Relaxed structures from a DFT study of the Al vacancy on Al-terminated I4/mmm Al4Ca(101)

They can include metastable forms and reference structures, such as a clean host or a free molecule. Learned potentials proposed many of the starting structures, and made any amorphous part.

A slab (Al59Ca10), relaxed in r2SCAN with the first 30 atoms held:
69
Lattice="10.8328 6.0007 0 0 12.0013 0 0 0 25" pbc="T T F"
Al 2.167 5.738 6.5
Al 6.5 5.738 6.5
Al 0 11.739 6.5
Al 4.333 11.739 6.5
Al 8.666 11.739 6.5
Al 0 7.16 7.051
Al 4.333 7.16 7.051
Al 8.666 7.16 7.051
Al 2.167 13.161 7.051
Al 6.5 13.161 7.051
Al 2.167 3.534 7.97
Al 0 9.534 7.97
Al 4.333 9.534 7.97
Al 8.666 9.534 7.97
Al 6.5 15.535 7.97
Al 0 4.956 8.52
Al 4.333 4.956 8.52
Al 8.666 4.956 8.52
Al 2.167 10.957 8.52
Al 6.5 10.957 8.52
Ca 0 1.565 9.531
Ca 2.167 7.565 9.531
Ca 6.5 7.565 9.531
Ca 4.333 13.566 9.531
Ca 8.666 13.566 9.531
Al 2.167 4.174 10.541
Al 6.5 4.174 10.541
Al 0 10.174 10.541
Al 4.333 10.174 10.541
Al 8.666 10.174 10.541
Al 0.005 5.631 11.142
Al 4.333 5.622 11.148
Al 8.661 5.631 11.142
Al 2.155 11.594 11.129
Al 6.511 11.594 11.129
Al 2.149 1.995 11.977
Al 4.333 8.015 12.042
Al 6.517 13.996 11.977
Al 0.022 8.029 12.064
Al 8.645 8.029 12.064
Al 4.333 3.418 12.608
Al 10.825 9.471 12.687
Al 8.673 15.472 12.687
Al 2.197 9.482 12.788
Al 6.47 9.482 12.788
Ca 4.333 12.066 13.469
Ca 0.032 0.029 13.582
Ca 2.149 6.012 13.621
Ca 6.517 6.012 13.621
Ca 8.634 12.03 13.582
Al 2.063 2.738 14.511
Al 6.603 14.74 14.511
Al 4.333 8.62 14.623
Al 0.144 8.835 14.623
Al 8.522 8.834 14.623
Al 4.333 3.861 15.325
Al 10.741 10.147 15.376
Al 8.758 16.148 15.376
Al 2.383 10.336 15.461
Al 6.284 10.336 15.461
Al 4.333 6.403 16.22
Al 8.852 6.657 16.168
Al 10.647 12.658 16.168
Al 2.904 12.883 16.308
Al 5.763 12.883 16.308
Al 2.153 7.905 16.426
Al 6.513 7.905 16.426
Al 0.409 1.776 16.518
Al 8.257 13.778 16.518

A slab (Al59Ca10), relaxed in r2SCAN with the first 30 atoms held:
69
Lattice="10.8328 6.0007 0 0 12.0013 0 0 0 25" pbc="T T F"
Al 2.167 5.738 6.5
Al 6.5 5.738 6.5
Al 0 11.739 6.5
Al 4.333 11.739 6.5
Al 8.666 11.739 6.5
Al 0 7.16 7.051
Al 4.333 7.16 7.051
Al 8.666 7.16 7.051
Al 2.167 13.161 7.051
Al 6.5 13.161 7.051
Al 2.167 3.534 7.97
Al 0 9.534 7.97
Al 4.333 9.534 7.97
Al 8.666 9.534 7.97
Al 6.5 15.535 7.97
Al 0 4.956 8.52
Al 4.333 4.956 8.52
Al 8.666 4.956 8.52
Al 2.167 10.957 8.52
Al 6.5 10.957 8.52
Ca 0 1.565 9.531
Ca 2.167 7.565 9.531
Ca 6.5 7.565 9.531
Ca 4.333 13.566 9.531
Ca 8.666 13.566 9.531
Al 2.167 4.174 10.541
Al 6.5 4.174 10.541
Al 0 10.174 10.541
Al 4.333 10.174 10.541
Al 8.666 10.174 10.541
Al 0.005 5.62 11.144
Al 4.328 5.62 11.144
Al 8.656 5.621 11.124
Al 2.166 11.611 11.12
Al 6.51 11.621 11.124
Al 2.166 1.993 12.034
Al 0.006 8.022 12.027
Al 4.327 8.022 12.026
Al 8.67 8.016 12.03
Al 6.496 14.016 12.03
Al 0.005 3.45 12.697
Al 4.326 3.449 12.696
Al 2.167 9.477 12.736
Al 6.507 9.451 12.674
Al 8.659 15.452 12.672
Ca 10.795 5.998 13.509
Ca 4.372 11.998 13.505
Ca 6.492 6.042 13.589
Ca 2.166 6.132 13.625
Ca 8.673 12.045 13.59
Al 2.164 2.647 14.619
Al 8.699 8.75 14.611
Al 0.037 8.758 14.598
Al 4.299 8.754 14.598
Al 6.465 14.748 14.612
Al 0.067 4.245 15.334
Al 4.263 4.241 15.334
Al 6.483 10.18 15.292
Al 2.172 10.411 15.337
Al 8.682 16.179 15.292
Al 0.058 1.85 16.201
Al 8.736 6.559 16.187
Al 6.427 12.559 16.191
Al 4.267 13.844 16.198
Al 0.025 6.644 16.271
Al 4.306 6.64 16.272
Al 2.167 8.09 16.433
Al 6.536 7.901 16.459
Al 8.626 13.901 16.462

A slab (Al59Ca10), relaxed in r2SCAN with the first 30 atoms held:
69
Lattice="10.8328 6.0007 0 0 12.0013 0 0 0 25" pbc="T T F"
Al 2.167 5.738 6.5
Al 6.5 5.738 6.5
Al 0 11.739 6.5
Al 4.333 11.739 6.5
Al 8.666 11.739 6.5
Al 0 7.16 7.051
Al 4.333 7.16 7.051
Al 8.666 7.16 7.051
Al 2.167 13.161 7.051
Al 6.5 13.161 7.051
Al 2.167 3.534 7.97
Al 0 9.534 7.97
Al 4.333 9.534 7.97
Al 8.666 9.534 7.97
Al 6.5 15.535 7.97
Al 0 4.956 8.52
Al 4.333 4.956 8.52
Al 8.666 4.956 8.52
Al 2.167 10.957 8.52
Al 6.5 10.957 8.52
Ca 0 1.565 9.531
Ca 2.167 7.565 9.531
Ca 6.5 7.565 9.531
Ca 4.333 13.566 9.531
Ca 8.666 13.566 9.531
Al 2.167 4.174 10.541
Al 6.5 4.174 10.541
Al 0 10.174 10.541
Al 4.333 10.174 10.541
Al 8.666 10.174 10.541
Al 0.006 5.632 11.14
Al 8.664 5.64 11.14
Al 2.162 11.61 11.144
Al 6.504 11.567 11.125
Al 4.328 5.58 11.217
Al 6.487 13.97 11.911
Al 2.186 2.026 12.002
Al 0.029 8.037 12.069
Al 4.326 8.006 12.066
Al 8.637 8.035 12.057
Al 8.673 15.441 12.588
Al 10.808 9.474 12.68
Al 4.347 3.423 12.825
Al 2.186 9.482 12.778
Al 6.478 9.459 12.765
Ca 8.658 12.031 13.544
Ca 4.326 12.068 13.518
Ca 0.016 0.056 13.597
Ca 2.123 6.034 13.628
Ca 6.5 6.024 13.6
Al 6.654 14.642 14.345
Al 1.984 2.737 14.52
Al 0.059 8.835 14.643
Al 8.609 8.823 14.624
Al 4.325 8.584 14.707
Al 8.635 16.208 15.258
Al 10.787 10.22 15.355
Al 6.368 10.325 15.391
Al 2.327 10.368 15.418
Al 4.342 2.792 15.756
Al 0.036 6.626 16.217
Al 8.666 6.621 16.167
Al 6.128 12.777 16.158
Al 2.145 8.014 16.308
Al 6.52 7.969 16.282
Al 2.515 12.826 16.293
Al 8.568 13.789 16.423
Al 0.121 1.889 16.487
Al 6.581 15.449 16.948

A slab (Al59Ca10), relaxed in r2SCAN with the first 30 atoms held:
69
Lattice="10.8328 6.0007 0 0 12.0013 0 0 0 25" pbc="T T F"
Al 2.167 5.738 6.5
Al 6.5 5.738 6.5
Al 0 11.739 6.5
Al 4.333 11.739 6.5
Al 8.666 11.739 6.5
Al 0 7.16 7.051
Al 4.333 7.16 7.051
Al 8.666 7.16 7.051
Al 2.167 13.161 7.051
Al 6.5 13.161 7.051
Al 2.167 3.534 7.97
Al 0 9.534 7.97
Al 4.333 9.534 7.97
Al 8.666 9.534 7.97
Al 6.5 15.535 7.97
Al 0 4.956 8.52
Al 4.333 4.956 8.52
Al 8.666 4.956 8.52
Al 2.167 10.957 8.52
Al 6.5 10.957 8.52
Ca 0 1.565 9.531
Ca 2.167 7.565 9.531
Ca 6.5 7.565 9.531
Ca 4.333 13.566 9.531
Ca 8.666 13.566 9.531
Al 2.167 4.174 10.541
Al 6.5 4.174 10.541
Al 0 10.174 10.541
Al 4.333 10.174 10.541
Al 8.666 10.174 10.541
Al 4.333 5.611 11.121
Al 8.676 5.62 11.124
Al 2.172 11.62 11.143
Al 6.494 11.62 11.144
Al 10.823 11.621 11.124
Al 2.173 2.021 12.026
Al 0.005 8.016 12.031
Al 4.334 7.994 12.034
Al 8.662 8.016 12.03
Al 6.494 14.023 12.027
Al 4.333 3.476 12.735
Al 2.175 9.45 12.697
Al 6.493 9.45 12.697
Al 10.826 9.451 12.673
Al 8.675 15.452 12.674
Ca 2.129 5.998 13.508
Ca 6.537 5.998 13.509
Ca 0.009 0.043 13.59
Ca 8.659 12.046 13.59
Ca 4.333 12.135 13.625
Al 2.201 2.756 14.597
Al 0.036 8.75 14.611
Al 4.335 8.654 14.618
Al 8.632 8.751 14.61
Al 6.465 14.76 14.597
Al 0.016 4.18 15.292
Al 4.331 4.409 15.338
Al 2.235 10.245 15.336
Al 6.434 10.248 15.334
Al 8.652 16.182 15.293
Al 0.076 6.561 16.189
Al 8.594 6.562 16.189
Al 2.235 7.847 16.198
Al 6.437 7.851 16.198
Al 2.192 12.644 16.272
Al 6.479 12.647 16.271
Al 4.335 14.091 16.435
Al 10.793 7.902 16.461
Al 8.712 13.904 16.461
